Relaxed structures from a DFT study of these cases:
- interstitial Cl in YSi (Cmcm)
- off-center Cl on Y's site in YSi (Cmcm)
- off-center Cl on Si's site in YSi (Cmcm)

They can include metastable forms and reference structures, such as a clean host or a free molecule. Learned potentials proposed many of the starting structures, and made any amorphous part.

A periodic cell (ClSi96Y96), relaxed in r2SCAN:
193
Lattice="17.1315 0 0 -8.5658 10.5646 -11.5273 -8.5658 10.5646 11.5273" pbc="T T T"
Si -2.141 11.361 -10.563
Si -6.384 11.346 -10.536
Si 2.101 11.346 -10.536
Si 6.424 11.179 -10.426
Si 6.424 9.692 -8.583
Si -6.421 9.757 -8.629
Si -2.141 9.768 -8.638
Si 2.138 9.757 -8.629
Y -8.57 12.044 -8.65
Y -4.274 12.048 -8.633
Y -0.009 12.048 -8.633
Y 4.287 12.044 -8.65
Y -4.283 9.083 -6.719
Y 0.001 9.083 -6.719
Y 4.273 9.067 -6.698
Y 8.576 9.067 -6.698
Si -6.426 11.361 -6.722
Si -2.141 11.362 -6.717
Si 2.144 11.361 -6.722
Si 6.424 11.354 -6.716
Y -10.707 14.363 -6.704
Y -6.422 14.36 -6.718
Y -2.141 14.357 -6.726
Y 2.14 14.36 -6.718
Si 0.019 4.502 -4.823
Si 4.283 4.482 -4.804
Si 8.565 4.482 -4.804
Si 12.829 4.502 -4.823
Y -2.141 6.791 -4.824
Y 2.151 6.774 -4.812
Y 6.424 6.763 -4.807
Y 10.697 6.774 -4.812
Si -6.422 9.773 -4.797
Si -2.141 9.776 -4.8
Si 2.139 9.773 -4.797
Si 6.424 9.752 -4.79
Y -8.567 12.047 -4.801
Y 4.284 12.047 -4.801
Y -4.284 12.052 -4.802
Y 0.001 12.052 -4.802
Si -4.284 15.044 -4.802
Si 0.001 15.044 -4.802
Si -8.565 15.05 -4.799
Si 4.282 15.05 -4.799
Y -2.141 3.921 -2.974
Y 2.146 3.803 -2.88
Y 6.424 3.799 -2.883
Y 10.703 3.803 -2.88
Si -4.302 6.13 -2.899
Si 0.019 6.13 -2.899
Si 4.284 6.079 -2.883
Si 8.565 6.079 -2.883
Y -4.285 9.102 -2.882
Y 0.002 9.102 -2.882
Y 4.282 9.084 -2.875
Y 8.566 9.084 -2.875
Si -6.427 11.371 -2.881
Si -2.141 11.369 -2.881
Si 2.144 11.371 -2.881
Si 6.424 11.36 -2.882
Y -10.707 14.364 -2.883
Y -6.426 14.363 -2.881
Y -2.141 14.36 -2.88
Y 2.143 14.363 -2.881
Si -12.849 16.641 -2.88
Si -8.566 16.641 -2.88
Si -4.281 16.639 -2.883
Si -0.002 16.639 -2.883
Y 0.188 1.442 -0.961
Y 12.661 1.442 -0.961
Y 4.288 1.48 -0.961
Y 8.561 1.48 -0.961
Cl 14.99 2.411 -0.961
Si 4.288 4.488 -0.961
Si 8.561 4.488 -0.961
Si 0.08 4.602 -0.961
Si 12.769 4.602 -0.961
Y -2.141 6.783 -0.961
Y 2.158 6.797 -0.961
Y 6.424 6.77 -0.961
Y 10.691 6.797 -0.961
Si -6.425 9.785 -0.961
Si -2.141 9.776 -0.961
Si 2.142 9.785 -0.961
Si 6.424 9.78 -0.961
Y -8.569 12.053 -0.961
Y -4.284 12.056 -0.961
Y 0.001 12.056 -0.961
Y 4.286 12.053 -0.961
Si -8.568 15.049 -0.961
Si -4.285 15.046 -0.961
Si 0.002 15.046 -0.961
Si 4.285 15.049 -0.961
Y -10.707 17.328 -0.961
Y -6.427 17.321 -0.961
Y -2.141 17.313 -0.961
Y 2.144 17.321 -0.961
Y 2.146 3.803 0.959
Y 6.424 3.799 0.962
Y 10.703 3.803 0.959
Si -4.302 6.13 0.978
Si 0.019 6.13 0.978
Si 4.284 6.079 0.962
Si 8.565 6.079 0.962
Y -4.285 9.102 0.961
Y 0.002 9.102 0.961
Y 4.282 9.084 0.954
Y 8.566 9.084 0.954
Si -6.427 11.371 0.96
Si -2.141 11.369 0.96
Si 2.144 11.371 0.96
Si 6.424 11.36 0.96
Y -10.707 14.364 0.962
Y -6.426 14.363 0.96
Y -2.141 14.36 0.959
Y 2.143 14.363 0.96
Si -12.849 16.641 0.959
Si -8.566 16.641 0.959
Si -4.281 16.639 0.962
Si -0.002 16.639 0.962
Y -12.838 19.636 0.972
Y -8.576 19.636 0.972
Y -4.297 19.63 0.965
Y 0.014 19.63 0.965
Y -2.141 3.921 1.052
Si 0.019 4.502 2.902
Si 4.283 4.482 2.882
Si 8.565 4.482 2.882
Si 12.829 4.502 2.902
Y -2.141 6.791 2.902
Y 2.151 6.774 2.891
Y 6.424 6.763 2.885
Y 10.697 6.774 2.891
Si -6.422 9.773 2.876
Si -2.141 9.776 2.879
Si 2.139 9.773 2.876
Si 6.424 9.752 2.869
Y -8.567 12.047 2.88
Y 4.284 12.047 2.88
Y -4.284 12.052 2.88
Y 0.001 12.052 2.88
Si -4.284 15.044 2.881
Si 0.001 15.044 2.881
Si -8.565 15.05 2.877
Si 4.282 15.05 2.877
Y -10.707 17.331 2.879
Y -6.423 17.327 2.879
Y -2.141 17.301 2.896
Y 2.14 17.327 2.879
Si -4.287 6.085 4.813
Si 0.004 6.085 4.813
Si 4.284 6.071 4.803
Si 8.565 6.071 4.803
Y -4.283 9.083 4.798
Y 0.001 9.083 4.798
Y 4.273 9.067 4.777
Y 8.576 9.067 4.777
Si -6.426 11.361 4.801
Si -2.141 11.362 4.796
Si 2.144 11.361 4.801
Si 6.424 11.354 4.795
Y -10.707 14.363 4.783
Y -6.422 14.36 4.797
Y -2.141 14.357 4.804
Y 2.14 14.36 4.797
Si -12.853 16.649 4.793
Si -8.562 16.649 4.793
Si -4.282 16.635 4.803
Si -0.001 16.635 4.803
Y 6.424 6.736 6.711
Y -2.141 6.766 6.727
Y 2.143 6.763 6.727
Y 10.706 6.763 6.727
Si 6.424 9.692 6.662
Si -6.421 9.757 6.708
Si -2.141 9.768 6.716
Si 2.138 9.757 6.708
Y -8.57 12.044 6.729
Y -4.274 12.048 6.712
Y -0.009 12.048 6.712
Y 4.287 12.044 6.729
Si 6.424 11.179 8.505
Y -4.272 9.072 8.635
Y -0.011 9.072 8.635
Y 4.269 9.066 8.642
Y 8.58 9.066 8.642
Si -6.384 11.346 8.615
Si 2.101 11.346 8.615
Si -2.141 11.361 8.642
Si -6.391 9.737 10.567
Si 2.108 9.737 10.567
Si 6.424 9.695 10.567
Si -2.141 9.766 10.567

A periodic cell (ClSi96Y95), relaxed in r2SCAN:
192
Lattice="17.1315 0 0 -8.5658 10.5646 -11.5273 -8.5658 10.5646 11.5273" pbc="T T T"
Si -6.448 11.374 -10.581
Si -2.141 11.365 -10.57
Si 2.165 11.374 -10.581
Si 6.424 11.38 -10.567
Y -4.289 12.048 -8.653
Y 0.007 12.048 -8.653
Si -6.424 9.776 -8.644
Si -2.141 9.768 -8.649
Si 2.141 9.776 -8.644
Si 6.424 9.753 -8.634
Y -8.568 12.056 -8.639
Y 4.285 12.056 -8.639
Y -4.285 9.08 -6.726
Y 0.002 9.08 -6.726
Y 4.284 9.087 -6.723
Y 8.564 9.087 -6.723
Si -6.425 11.367 -6.722
Si -2.141 11.355 -6.728
Si 2.142 11.367 -6.722
Si 6.424 11.362 -6.721
Y -2.141 14.349 -6.733
Y -10.707 14.369 -6.727
Y -6.426 14.363 -6.726
Y 2.143 14.363 -6.726
Si -0.001 4.547 -4.816
Si 4.287 4.489 -4.807
Si 8.562 4.489 -4.807
Si 12.849 4.547 -4.816
Y -2.141 6.71 -4.778
Y 2.158 6.78 -4.803
Y 6.424 6.771 -4.802
Y 10.691 6.78 -4.803
Si -2.141 9.749 -4.806
Si -6.424 9.772 -4.802
Si 2.141 9.772 -4.802
Si 6.424 9.779 -4.802
Y -4.28 12.041 -4.802
Y -0.002 12.041 -4.802
Y -8.566 12.054 -4.8
Y 4.283 12.054 -4.8
Si -4.283 15.037 -4.807
Si 0 15.037 -4.807
Si -8.566 15.056 -4.804
Si 4.283 15.056 -4.804
Cl -2.141 2.665 -2.882
Y 2.178 3.817 -2.882
Y 6.424 3.8 -2.882
Y 10.671 3.817 -2.882
Si -4.304 6.057 -2.882
Si 0.021 6.057 -2.882
Si 4.296 6.084 -2.882
Si 8.553 6.084 -2.882
Y -4.283 9.061 -2.882
Y 0 9.061 -2.882
Y 4.288 9.087 -2.882
Y 8.561 9.087 -2.882
Si -2.141 11.344 -2.882
Si -6.423 11.362 -2.882
Si 2.141 11.362 -2.882
Si 6.424 11.37 -2.882
Y -2.141 14.348 -2.882
Y -10.707 14.369 -2.882
Y -6.424 14.362 -2.882
Y 2.141 14.362 -2.882
Si -12.85 16.647 -2.882
Si -8.564 16.647 -2.882
Si -4.277 16.629 -2.882
Si -0.006 16.629 -2.882
Y -0.078 1.501 -1.014
Y 4.281 1.489 -0.962
Y 8.567 1.489 -0.962
Y 12.927 1.501 -1.014
Si 4.287 4.489 -0.956
Si 8.562 4.489 -0.956
Y -2.141 6.71 -0.986
Y 2.158 6.78 -0.961
Y 6.424 6.771 -0.962
Y 10.691 6.78 -0.961
Si -2.141 9.749 -0.958
Si -6.424 9.772 -0.962
Si 2.141 9.772 -0.962
Si 6.424 9.779 -0.962
Y -4.28 12.041 -0.961
Y -0.002 12.041 -0.961
Y -8.566 12.054 -0.963
Y 4.283 12.054 -0.963
Si -4.283 15.037 -0.957
Si 0 15.037 -0.957
Si -8.566 15.056 -0.959
Si 4.283 15.056 -0.959
Y -10.707 17.335 -0.959
Y -6.422 17.329 -0.961
Y 2.139 17.329 -0.961
Si -0.001 4.547 -0.948
Si 12.849 4.547 -0.948
Y -2.141 17.295 -0.94
Si -2.141 20.223 -0.842
Y 2.133 3.799 0.946
Y 10.715 3.799 0.946
Y -2.141 3.821 0.988
Y 6.424 3.801 0.962
Si -4.298 6.092 0.962
Si 0.015 6.092 0.962
Si 4.284 6.08 0.965
Si 8.565 6.08 0.965
Y -4.285 9.08 0.962
Y 0.002 9.08 0.962
Y 4.284 9.087 0.96
Y 8.564 9.087 0.96
Si -6.425 11.367 0.958
Si -2.141 11.355 0.965
Si 2.142 11.367 0.958
Si 6.424 11.362 0.957
Y -2.141 14.349 0.97
Y -10.707 14.369 0.964
Y -6.426 14.363 0.962
Y 2.143 14.363 0.962
Si -4.284 16.632 0.964
Si 0.001 16.632 0.964
Si -12.85 16.655 0.958
Si -8.564 16.655 0.958
Y -4.302 19.639 0.982
Y 0.019 19.639 0.982
Y -12.855 19.651 0.959
Y -8.559 19.651 0.959
Si 0.003 4.491 2.878
Si 4.279 4.483 2.878
Si 8.57 4.483 2.878
Si 12.846 4.491 2.878
Y -2.141 6.776 2.889
Y 2.147 6.769 2.886
Y 6.424 6.764 2.888
Y 10.702 6.769 2.886
Si -6.424 9.776 2.88
Si -2.141 9.768 2.885
Si 2.141 9.776 2.88
Si 6.424 9.753 2.871
Y -4.289 12.048 2.889
Y 0.007 12.048 2.889
Y -8.568 12.056 2.875
Y 4.285 12.056 2.875
Si -4.287 15.048 2.886
Si 0.004 15.048 2.886
Si -8.563 15.056 2.885
Si 4.28 15.056 2.885
Y -10.707 17.34 2.875
Y -6.419 17.334 2.878
Y -2.141 17.329 2.876
Y 2.136 17.334 2.878
Si -4.284 6.091 4.806
Si 0.001 6.091 4.806
Si 4.282 6.067 4.799
Si 8.567 6.067 4.799
Y -4.29 9.087 4.805
Y 0.007 9.087 4.805
Y 4.264 9.075 4.781
Y 8.584 9.075 4.781
Si -6.448 11.374 4.818
Si -2.141 11.365 4.806
Si 2.165 11.374 4.818
Si 6.424 11.38 4.803
Y -10.707 14.385 4.776
Y -6.432 14.364 4.817
Y -2.141 14.365 4.801
Y 2.149 14.364 4.817
Si -4.282 16.645 4.799
Si -0.001 16.645 4.799
Si -12.864 16.656 4.802
Si -8.55 16.656 4.802
Si 6.424 9.658 6.605
Y 6.424 6.731 6.704
Y -2.141 6.77 6.723
Y 2.144 6.764 6.724
Y 10.705 6.764 6.724
Si -6.432 9.784 6.722
Si -2.141 9.77 6.727
Si 2.149 9.784 6.722
Y -4.284 12.054 6.726
Y 0.001 12.054 6.726
Y -8.644 12.066 6.778
Y 4.361 12.066 6.778
Y 4.228 9.038 8.645
Y 8.621 9.038 8.645
Y -4.294 9.089 8.645
Y 0.011 9.089 8.645
Si 6.424 10.792 8.645
Si -6.454 11.39 8.645
Si -2.141 11.363 8.645
Si 2.171 11.39 8.645
Si -6.432 9.784 10.569
Si -2.141 9.77 10.564
Si 2.149 9.784 10.569

A periodic cell (ClSi95Y96), relaxed in r2SCAN:
192
Lattice="17.1315 0 0 -8.5658 10.5646 -11.5273 -8.5658 10.5646 11.5273" pbc="T T T"
Si -6.447 11.362 -10.573
Si -2.141 11.359 -10.581
Si 2.164 11.362 -10.573
Si 6.424 11.314 -10.538
Si -2.141 9.77 -8.658
Y -4.29 12.044 -8.659
Y 0.007 12.044 -8.659
Si 6.424 9.749 -8.588
Si -6.428 9.765 -8.645
Si 2.145 9.765 -8.645
Y -8.569 12.045 -8.639
Y 4.286 12.045 -8.639
Y -4.283 9.086 -6.73
Y 0 9.086 -6.73
Y 4.277 9.075 -6.709
Y 8.571 9.075 -6.709
Si -6.425 11.36 -6.725
Si -2.141 11.367 -6.738
Si 2.142 11.36 -6.725
Si 6.424 11.355 -6.709
Y -10.707 14.362 -6.721
Y -6.427 14.359 -6.726
Y -2.141 14.354 -6.737
Y 2.144 14.359 -6.726
Si -0.008 4.504 -4.812
Si 4.274 4.478 -4.797
Si 8.575 4.478 -4.797
Si 12.857 4.504 -4.812
Y -2.141 6.822 -4.841
Y 2.143 6.773 -4.808
Y 6.424 6.759 -4.799
Y 10.705 6.773 -4.808
Si -6.423 9.773 -4.802
Si -2.141 9.788 -4.809
Si 2.141 9.773 -4.802
Si 6.424 9.774 -4.793
Y -4.283 12.05 -4.808
Y 0 12.05 -4.808
Y -8.565 12.051 -4.8
Y 4.282 12.051 -4.8
Si -4.285 15.036 -4.809
Si 0.002 15.036 -4.809
Si -8.564 15.052 -4.801
Si 4.281 15.052 -4.801
Y 2.119 3.806 -2.882
Y 6.424 3.792 -2.882
Y 10.73 3.806 -2.882
Y -2.141 4.11 -2.882
Si -4.3 6.15 -2.882
Si 0.017 6.15 -2.882
Si 4.279 6.078 -2.882
Si 8.569 6.078 -2.882
Y -4.282 9.104 -2.882
Y -0.001 9.104 -2.882
Y 4.282 9.081 -2.882
Y 8.567 9.081 -2.882
Si -6.424 11.366 -2.882
Si -2.141 11.374 -2.882
Si 2.142 11.366 -2.882
Si 6.424 11.357 -2.882
Y -10.707 14.365 -2.882
Y -6.425 14.359 -2.882
Y -2.141 14.353 -2.882
Y 2.142 14.359 -2.882
Si -12.854 16.649 -2.882
Si -8.561 16.649 -2.882
Si -4.28 16.627 -2.882
Si -0.003 16.627 -2.882
Y -0.071 1.477 -0.955
Y 4.261 1.477 -0.971
Y 8.588 1.477 -0.971
Y 12.919 1.477 -0.955
Si -0.008 4.504 -0.952
Si 4.274 4.478 -0.967
Si 8.575 4.478 -0.967
Si 12.857 4.504 -0.952
Y 2.143 6.773 -0.956
Y 6.424 6.759 -0.965
Y 10.705 6.773 -0.956
Si -6.423 9.773 -0.962
Si -2.141 9.788 -0.955
Si 2.141 9.773 -0.962
Si 6.424 9.774 -0.97
Y -4.283 12.05 -0.956
Y 0 12.05 -0.956
Y -8.565 12.051 -0.964
Y 4.282 12.051 -0.964
Si -4.285 15.036 -0.955
Si 0.002 15.036 -0.955
Si -8.564 15.052 -0.962
Si 4.281 15.052 -0.962
Y -10.707 17.333 -0.963
Y -6.414 17.328 -0.959
Y 2.131 17.328 -0.959
Y -2.141 6.822 -0.923
Y -2.141 17.286 -0.94
Si -2.141 20.233 -0.875
Y 6.424 3.79 0.947
Y 4.277 9.075 0.945
Y 8.571 9.075 0.945
Si 6.424 11.355 0.945
Y -12.857 19.648 0.95
Y -8.557 19.648 0.95
Y -2.141 3.807 0.988
Y 2.127 3.79 0.953
Y 10.722 3.79 0.953
Si -4.281 6.085 0.972
Si -0.002 6.085 0.972
Si 4.279 6.068 0.954
Si 8.57 6.068 0.954
Y -4.283 9.086 0.967
Y 0 9.086 0.967
Si -6.425 11.36 0.962
Si -2.141 11.367 0.974
Si 2.142 11.36 0.962
Y -10.707 14.362 0.958
Y -6.427 14.359 0.963
Y -2.141 14.354 0.973
Y 2.144 14.359 0.963
Si -12.851 16.646 0.955
Si -8.563 16.646 0.955
Si -4.285 16.627 0.975
Si 0.002 16.627 0.975
Y -4.271 19.624 0.987
Y -0.012 19.624 0.987
Si 6.424 9.749 2.825
Si -0.001 4.49 2.889
Si 4.278 4.474 2.871
Si 8.571 4.474 2.871
Si 12.85 4.49 2.889
Y 6.424 6.746 2.851
Y -2.141 6.772 2.89
Y 2.141 6.762 2.88
Y 10.707 6.762 2.88
Si -6.428 9.765 2.881
Si -2.141 9.77 2.894
Si 2.145 9.765 2.881
Y -8.569 12.045 2.875
Y -4.29 12.044 2.896
Y 0.007 12.044 2.896
Y 4.286 12.045 2.875
Si -4.288 15.039 2.892
Si 0.005 15.039 2.892
Si -8.567 15.055 2.875
Si 4.284 15.055 2.875
Y -10.707 17.336 2.873
Y -6.424 17.327 2.884
Y -2.141 17.311 2.913
Y 2.142 17.327 2.884
Si -4.285 6.081 4.808
Si 0.003 6.081 4.808
Si 4.281 6.062 4.789
Si 8.568 6.062 4.789
Y -4.291 9.083 4.814
Y 0.008 9.083 4.814
Y 4.295 9.059 4.777
Y 8.554 9.059 4.777
Si 6.424 11.314 4.775
Si -6.447 11.362 4.81
Si -2.141 11.359 4.818
Si 2.164 11.362 4.81
Y -10.707 14.372 4.776
Y -6.439 14.355 4.81
Y -2.141 14.354 4.816
Y 2.156 14.355 4.81
Si -12.847 16.649 4.791
Si -8.567 16.649 4.791
Si -4.287 16.633 4.81
Si 0.004 16.633 4.81
Si 6.424 9.668 6.639
Y 6.424 6.721 6.704
Y -2.141 6.769 6.727
Y 2.152 6.763 6.722
Y 10.697 6.763 6.722
Si -6.454 9.763 6.723
Si -2.141 9.765 6.733
Si 2.171 9.763 6.723
Y -8.636 12.042 6.719
Y -4.305 12.042 6.734
Y 0.022 12.042 6.734
Y 4.354 12.042 6.719
Y 4.32 9.038 8.645
Y 8.529 9.038 8.645
Y -4.304 9.084 8.645
Y 0.021 9.084 8.645
Si -6.508 11.365 8.645
Si -2.141 11.362 8.645
Si 2.225 11.365 8.645
Cl 6.424 12.159 8.645
Si -6.454 9.763 10.568
Si -2.141 9.765 10.558
Si 2.171 9.763 10.568
